Relaxed crystal structures

Hf16O31(CO) (P1), no spin, relaxed in r2SCAN:
{"group": "P1", "cell": {"a": 8.957, "b": 8.896, "c": 8.816, "alpha": 107.07, "beta": 110.79, "gamma": 110.13}, "sites": [["Hf", "1a", 0.1165, 0.0163, 0.1328], ["Hf", "1a", 0.1599, 0.5475, 0.6504], ["Hf", "1a", 0.6558, 0.051, 0.6517], ["Hf", "1a", 0.6494, 0.5439, 0.1496], ["Hf", "1a", 0.6602, 0.7545, 0.8759], ["Hf", "1a", 0.7021, 0.2746, 0.3969], ["Hf", "1a", 0.1636, 0.7619, 0.3787], ["Hf", "1a", 0.1729, 0.2629, 0.8876], ["Hf", "1a", 0.4185, 0.2917, 0.6624], ["Hf", "1a", 0.4198, 0.8026, 0.1636], ["Hf", "1a", 0.9213, 0.2941, 0.1619], ["Hf", "1a", 0.9205, 0.799, 0.662], ["Hf", "1a", 0.4001, 0.5323, 0.3658], ["Hf", "1a", 0.4008, 0.0118, 0.8607], ["Hf", "1a", 0.9101, 0.5171, 0.8711], ["Hf", "1a", 0.8964, 1.0051, 0.3637], ["O", "1a", 0.4972, 0.3431, 0.2901], ["O", "1a", 0.4296, 0.7744, 0.7907], ["O", "1a", 0.9371, 0.2759, 0.8023], ["O", "1a", 0.926, 0.7725, 0.2893], ["O", "1a", 0.7462, 0.8916, 0.7317], ["O", "1a", 0.7727, 0.4051, 0.2401], ["O", "1a", 0.2161, 0.8581, 0.2053], ["O", "1a", 0.2574, 0.3939, 0.7355], ["O", "1a", 0.4934, 0.5152, 0.6037], ["O", "1a", 0.5055, 0.0289, 0.1131], ["O", "1a", 1.0024, 0.5193, 0.1157], ["O", "1a", 0.009, 0.0311, 0.6213], ["O", "1a", 0.6889, 0.6706, 0.4151], ["O", "1a", 0.6795, 0.1438, 0.9135], ["O", "1a", 0.1855, 0.6442, 0.9112], ["O", "1a", 0.1757, 0.1302, 0.411], ["O", "1a", 0.9032, 0.5277, 0.6168], ["O", "1a", 0.8735, 0.0143, 0.1055], ["O", "1a", 0.3857, 0.525, 0.1114], ["O", "1a", 0.3929, 0.0224, 0.6085], ["O", "1a", 0.1831, 0.5427, 0.4186], ["O", "1a", 0.1732, 0.0327, 0.9202], ["O", "1a", 0.6744, 0.5348, 0.9181], ["O", "1a", 0.6874, 0.0358, 0.4208], ["O", "1a", 0.4284, 0.7798, 0.4007], ["O", "1a", 0.429, 0.2678, 0.9048], ["O", "1a", 0.9116, 0.7579, 0.886], ["O", "1a", 0.9423, 0.2692, 0.4041], ["O", "1a", 0.6558, 0.2983, 0.644], ["O", "1a", 0.635, 0.7823, 0.1245], ["O", "1a", 0.1528, 0.2858, 0.1436], ["O", "1a", 0.1429, 0.7917, 0.6288], ["C", "1a", 0.4157, 0.1893, 0.2871]]}
